Relaxed structures from a DFT study of CHC(C)O adsorbed on Cu(111)

They can include metastable forms and reference structures, such as a clean host or a free molecule. Learned potentials proposed many of the starting structures, and made any amorphous part.

A slab (C3Cu64HO), relaxed in rev-vdW-DF2 with the first 32 atoms held:
69
Lattice="10.2041 0 0 -5.102 8.837 0 0 0 22.5" pbc="T T F"
Cu 1.276 0.736 6
Cu 3.826 0.736 6
Cu 6.378 0.736 6
Cu 8.929 0.736 6
Cu 0 2.946 6
Cu 2.551 2.946 6
Cu 5.102 2.946 6
Cu 7.653 2.946 6
Cu -1.276 5.155 6
Cu 1.275 5.155 6
Cu 3.826 5.155 6
Cu 6.378 5.155 6
Cu -2.551 7.364 6
Cu 0 7.364 6
Cu 2.551 7.364 6
Cu 5.102 7.364 6
Cu 0 0 8.083
Cu 2.551 0 8.083
Cu 5.102 0 8.083
Cu 7.653 0 8.083
Cu -1.276 2.209 8.083
Cu 1.275 2.209 8.083
Cu 3.826 2.209 8.083
Cu 6.378 2.209 8.083
Cu -2.551 4.418 8.083
Cu 0 4.418 8.083
Cu 2.551 4.418 8.083
Cu 5.102 4.418 8.083
Cu -3.827 6.628 8.083
Cu -1.276 6.628 8.083
Cu 1.276 6.628 8.083
Cu 3.826 6.628 8.083
Cu -0.015 1.502 10.13
Cu -1.303 3.692 10.149
Cu 1.261 3.699 10.134
Cu 3.8 3.683 10.134
Cu 6.338 3.7 10.142
Cu -2.588 5.907 10.149
Cu 2.523 5.904 10.143
Cu 1.244 8.118 10.143
Cu 2.508 1.474 10.173
Cu 5.098 1.468 10.185
Cu 7.621 1.486 10.154
Cu -0.025 5.91 10.159
Cu 5.063 5.935 10.183
Cu -3.865 8.118 10.159
Cu -1.304 8.114 10.155
Cu 3.797 8.123 10.171
Cu 3.781 0.75 12.212
Cu 8.937 0.92 12.19
Cu -0.014 3.029 12.184
Cu 2.515 2.953 12.209
Cu 5.054 2.955 12.216
Cu 7.589 3.023 12.197
Cu 1.225 5.15 12.198
Cu 3.782 5.13 12.194
Cu -1.326 5.178 12.215
Cu 6.326 5.172 12.219
Cu 2.465 7.275 12.209
Cu -2.587 7.37 12.205
Cu -0.076 7.368 12.218
Cu 1.218 0.761 12.284
Cu 5.078 7.352 12.338
Cu 6.328 0.754 12.369
C 2.588 8.758 13.385
C 4.984 8.764 13.731
H 0.659 0.266 14.445
C 3.652 8.701 14.413
O 3.467 8.731 15.624

A slab (C3Cu64HO), relaxed in rev-vdW-DF2 with the first 32 atoms held:
69
Lattice="10.2041 0 0 -5.102 8.837 0 0 0 22.5" pbc="T T F"
Cu 1.276 0.736 6
Cu 3.826 0.736 6
Cu 6.378 0.736 6
Cu 8.929 0.736 6
Cu 0 2.946 6
Cu 2.551 2.946 6
Cu 5.102 2.946 6
Cu 7.653 2.946 6
Cu -1.276 5.155 6
Cu 1.275 5.155 6
Cu 3.826 5.155 6
Cu 6.378 5.155 6
Cu -2.551 7.364 6
Cu 0 7.364 6
Cu 2.551 7.364 6
Cu 5.102 7.364 6
Cu 0 0 8.083
Cu 2.551 0 8.083
Cu 5.102 0 8.083
Cu 7.653 0 8.083
Cu -1.276 2.209 8.083
Cu 1.275 2.209 8.083
Cu 3.826 2.209 8.083
Cu 6.378 2.209 8.083
Cu -2.551 4.418 8.083
Cu 0 4.418 8.083
Cu 2.551 4.418 8.083
Cu 5.102 4.418 8.083
Cu -3.827 6.628 8.083
Cu -1.276 6.628 8.083
Cu 1.276 6.628 8.083
Cu 3.826 6.628 8.083
Cu 2.535 1.494 10.141
Cu 5.068 1.475 10.134
Cu 7.612 1.487 10.133
Cu 6.34 3.69 10.139
Cu -2.576 5.914 10.14
Cu 3.794 8.122 10.133
Cu -0.025 1.484 10.15
Cu -1.31 3.705 10.154
Cu 1.251 3.696 10.154
Cu 3.799 3.725 10.187
Cu -0.03 5.906 10.156
Cu 2.535 5.905 10.162
Cu 5.076 5.912 10.166
Cu -3.85 8.117 10.159
Cu -1.33 8.104 10.185
Cu 1.264 8.096 10.174
Cu 6.33 0.746 12.21
Cu 1.265 0.822 12.192
Cu 3.791 0.751 12.21
Cu 8.866 0.818 12.187
Cu 5.055 2.921 12.198
Cu 7.617 2.943 12.199
Cu -0.036 2.973 12.218
Cu 2.518 2.967 12.212
Cu 6.367 5.069 12.186
Cu -1.291 5.168 12.217
Cu 1.229 5.162 12.205
Cu -0.036 7.383 12.211
Cu 5.025 7.547 12.205
Cu 2.528 7.38 12.294
Cu 3.759 5.139 12.355
Cu -2.576 7.405 12.379
C 6.278 6.536 13.388
C 3.908 6.573 13.731
C 5.234 6.412 14.424
H 3.163 6.969 14.451
O 5.407 6.326 15.632

A slab (C3Cu64HO), relaxed in rev-vdW-DF2 with the first 32 atoms held:
69
Lattice="10.2041 0 0 -5.102 8.837 0 0 0 22.5" pbc="T T F"
Cu 1.276 0.736 6
Cu 3.826 0.736 6
Cu 6.378 0.736 6
Cu 8.929 0.736 6
Cu 0 2.946 6
Cu 2.551 2.946 6
Cu 5.102 2.946 6
Cu 7.653 2.946 6
Cu -1.276 5.155 6
Cu 1.275 5.155 6
Cu 3.826 5.155 6
Cu 6.378 5.155 6
Cu -2.551 7.364 6
Cu 0 7.364 6
Cu 2.551 7.364 6
Cu 5.102 7.364 6
Cu 0 0 8.083
Cu 2.551 0 8.083
Cu 5.102 0 8.083
Cu 7.653 0 8.083
Cu -1.276 2.209 8.083
Cu 1.275 2.209 8.083
Cu 3.826 2.209 8.083
Cu 6.378 2.209 8.083
Cu -2.551 4.418 8.083
Cu 0 4.418 8.083
Cu 2.551 4.418 8.083
Cu 5.102 4.418 8.083
Cu -3.827 6.628 8.083
Cu -1.276 6.628 8.083
Cu 1.276 6.628 8.083
Cu 3.826 6.628 8.083
Cu 2.536 1.503 10.128
Cu -1.315 3.7 10.142
Cu 1.247 3.693 10.149
Cu 3.812 3.7 10.134
Cu 6.351 3.683 10.134
Cu -0.037 5.907 10.149
Cu 5.074 5.905 10.144
Cu 3.795 8.119 10.143
Cu -0.032 1.486 10.154
Cu 5.059 1.475 10.172
Cu 7.648 1.468 10.185
Cu -2.59 5.935 10.183
Cu 2.526 5.91 10.158
Cu -3.857 8.123 10.171
Cu -1.314 8.119 10.159
Cu 1.247 8.115 10.154
Cu 6.331 0.751 12.211
Cu 1.285 0.921 12.188
Cu -0.064 3.023 12.197
Cu 2.538 3.029 12.184
Cu 5.066 2.954 12.209
Cu 7.604 2.957 12.216
Cu 6.333 5.131 12.194
Cu -1.327 5.172 12.219
Cu 1.225 5.178 12.215
Cu 3.776 5.151 12.198
Cu 5.015 7.277 12.211
Cu -0.036 7.371 12.205
Cu 2.475 7.368 12.217
Cu 3.77 0.762 12.283
Cu -2.575 7.351 12.336
Cu 8.877 0.756 12.367
C 5.137 8.764 13.383
C -2.667 8.761 13.729
H 3.214 0.255 14.446
C -4.001 8.717 14.409
O -4.188 8.765 15.619

A slab (C3Cu64HO), relaxed in rev-vdW-DF2 with the first 32 atoms held:
69
Lattice="10.2041 0 0 -5.102 8.837 0 0 0 22.5" pbc="T T F"
Cu 1.276 0.736 6
Cu 3.826 0.736 6
Cu 6.378 0.736 6
Cu 8.929 0.736 6
Cu 0 2.946 6
Cu 2.551 2.946 6
Cu 5.102 2.946 6
Cu 7.653 2.946 6
Cu -1.276 5.155 6
Cu 1.275 5.155 6
Cu 3.826 5.155 6
Cu 6.378 5.155 6
Cu -2.551 7.364 6
Cu 0 7.364 6
Cu 2.551 7.364 6
Cu 5.102 7.364 6
Cu 0 0 8.083
Cu 2.551 0 8.083
Cu 5.102 0 8.083
Cu 7.653 0 8.083
Cu -1.276 2.209 8.083
Cu 1.275 2.209 8.083
Cu 3.826 2.209 8.083
Cu 6.378 2.209 8.083
Cu -2.551 4.418 8.083
Cu 0 4.418 8.083
Cu 2.551 4.418 8.083
Cu 5.102 4.418 8.083
Cu -3.827 6.628 8.083
Cu -1.276 6.628 8.083
Cu 1.276 6.628 8.083
Cu 3.826 6.628 8.083
Cu -0.037 1.492 10.149
Cu -1.293 3.7 10.135
Cu 3.796 3.69 10.149
Cu 6.364 3.706 10.131
Cu -2.572 5.906 10.135
Cu -0.016 5.913 10.146
Cu -3.857 8.112 10.147
Cu -1.305 8.11 10.133
Cu 2.514 1.496 10.171
Cu 5.069 1.502 10.151
Cu 7.6 1.478 10.177
Cu 1.268 3.686 10.168
Cu 2.534 5.896 10.169
Cu 5.06 5.894 10.172
Cu 1.24 8.138 10.171
Cu 3.794 8.117 10.153
Cu 1.193 0.741 12.201
Cu 3.714 0.671 12.205
Cu 8.877 0.75 12.223
Cu -0.036 2.958 12.212
Cu 7.67 2.99 12.194
Cu 5.166 3.111 12.206
Cu -1.307 5.177 12.202
Cu 1.219 5.184 12.216
Cu 6.381 5.24 12.195
Cu -2.61 7.373 12.188
Cu -0.042 7.355 12.209
Cu 2.508 7.391 12.207
Cu 5.045 7.388 12.219
Cu 2.484 2.974 12.341
Cu 3.789 5.175 12.296
Cu 6.336 0.767 12.368
C 4.93 1.521 13.39
C 3.752 3.574 13.747
C 4.317 2.368 14.435
H 3.705 4.429 14.451
O 4.378 2.185 15.644

A slab (C3Cu64HO), relaxed in rev-vdW-DF2 with the first 32 atoms held:
69
Lattice="10.2041 0 0 -5.102 8.837 0 0 0 22.5" pbc="T T F"
Cu 1.276 0.736 6
Cu 3.826 0.736 6
Cu 6.378 0.736 6
Cu 8.929 0.736 6
Cu 0 2.946 6
Cu 2.551 2.946 6
Cu 5.102 2.946 6
Cu 7.653 2.946 6
Cu -1.276 5.155 6
Cu 1.275 5.155 6
Cu 3.826 5.155 6
Cu 6.378 5.155 6
Cu -2.551 7.364 6
Cu 0 7.364 6
Cu 2.551 7.364 6
Cu 5.102 7.364 6
Cu 0 0 8.083
Cu 2.551 0 8.083
Cu 5.102 0 8.083
Cu 7.653 0 8.083
Cu -1.276 2.209 8.083
Cu 1.275 2.209 8.083
Cu 3.826 2.209 8.083
Cu 6.378 2.209 8.083
Cu -2.551 4.418 8.083
Cu 0 4.418 8.083
Cu 2.551 4.418 8.083
Cu 5.102 4.418 8.083
Cu -3.827 6.628 8.083
Cu -1.276 6.628 8.083
Cu 1.276 6.628 8.083
Cu 3.826 6.628 8.083
Cu 7.619 1.492 10.142
Cu 3.796 3.635 10.05
Cu 2.508 5.917 10.128
Cu 5.117 5.945 10.107
Cu -1.308 8.118 10.143
Cu -0.025 1.493 10.15
Cu 2.515 1.516 10.2
Cu 5.072 1.48 10.156
Cu -1.302 3.711 10.151
Cu 1.263 3.7 10.193
Cu 6.337 3.723 10.176
Cu -2.591 5.91 10.186
Cu -0.018 5.899 10.169
Cu -3.867 8.125 10.186
Cu 1.269 8.101 10.184
Cu 3.8 8.101 10.201
Cu 3.864 5.056 11.89
Cu 1.24 0.795 12.218
Cu 3.771 0.766 12.224
Cu 6.333 0.76 12.21
Cu 8.88 0.796 12.192
Cu 5.068 2.916 12.232
Cu -0.077 2.961 12.203
Cu 7.625 2.964 12.201
Cu -1.317 5.188 12.211
Cu -2.581 7.407 12.225
Cu -0.057 7.405 12.223
Cu 1.193 5.198 12.323
Cu 2.487 7.417 12.344
Cu 5.09 7.464 12.32
Cu 6.387 5.202 12.387
Cu 2.479 2.981 12.508
C 2.651 4.703 13.496
C 5.014 4.704 13.715
C 3.782 5.481 13.879
O 3.804 6.807 13.925
H 5.079 3.801 14.349
